Relaxed crystal structures

Nb2CO2 (P-3m1), relaxed in r2SCAN+rVV10:
{"group": "P-3m1", "cell": {"a": 3.131, "c": 6.877}, "sites": [["Nb", "2d", "1/3", "2/3", 0.1823], ["C", "1a", 0, 0, 0], ["O", "2d", "1/3", "2/3", 0.6664]]}

Ti2CClF (P3m1), relaxed in r2SCAN+rVV10:
{"group": "P3m1", "cell": {"a": 3.129, "c": 7.822}, "sites": [["C", "1a", 0, 0, 0], ["Ti", "1b", "1/3", "2/3", 0.1407], ["F", "1c", "2/3", "1/3", 0.2951], ["Ti", "1c", "2/3", "1/3", 0.8567], ["Cl", "1b", "1/3", "2/3", 0.6408]]}

Mo3C2 (Immm), relaxed in r2SCAN+rVV10:
{"group": "Immm", "cell": {"a": 3.009, "b": 8.911, "c": 4.31}, "sites": [["Mo", "2c", 0.5, 0.5, 0], ["Mo", "4h", 0, 0.3344, 0.5], ["C", "4g", 0, 0.3302, 0]]}
